Relaxed crystal structures

Cs4Sb2O5 (Cm), relaxed in r2SCAN+rVV10:
{"group": "Cm", "cell": {"a": 10.507, "b": 6.896, "c": 8.114, "beta": 99.55}, "sites": [["Cs", "2a", 0, 0, 0], ["Cs", "2a", 0.0091, 0, 0.5127], ["Cs", "2a", 0.3317, 0, 0.3495], ["Cs", "2a", 0.6627, 0, 0.6503], ["Sb", "2a", 0.3589, 0, 0.8398], ["Sb", "2a", 0.6564, 0, 0.1824], ["O", "2a", 0.5425, 0, 0.9597], ["O", "4b", 0.086, 0.2854, 0.2866], ["O", "4b", 0.3781, 0.2131, 0.6954]]}

Cs2Pb2S3 (R-3m), relaxed in r2SCAN+rVV10:
{"group": "R-3m", "cell": {"a": 7.703, "c": 16.526}, "sites": [["Cs", "3a", 0, 0, 0], ["Cs", "3b", 0, 0, 0.5], ["Pb", "6c", 0, 0, 0.2515], ["S", "9e", 0.5, 0, 0]]}

Cs2Ge2O3 (R-3m), relaxed in r2SCAN+rVV10:
{"group": "R-3m", "cell": {"a": 5.87, "c": 16.155}, "sites": [["Cs", "3a", 0, 0, 0], ["Cs", "3b", 0, 0, 0.5], ["Ge", "6c", 0, 0, 0.2793], ["O", "9e", 0.5, 0, 0]]}

Cs2PdC2 (P-3m1), relaxed in r2SCAN+rVV10:
{"group": "P-3m1", "cell": {"a": 5.604, "c": 5.267}, "sites": [["Cs", "2d", "1/3", "2/3", 0.2761], ["Pd", "1a", 0, 0, 0], ["C", "2c", 0, 0, 0.3802]]}

Cs2LaTe2Cl (P-3m1), relaxed in r2SCAN+rVV10:
{"group": "P-3m1", "cell": {"a": 4.749, "c": 12.981}, "sites": [["La", "1a", 0, 0, 0], ["Te", "2d", "1/3", "2/3", 0.1347], ["Cs", "2d", "1/3", "2/3", 0.6598], ["Cl", "1b", 0, 0, 0.5]]}
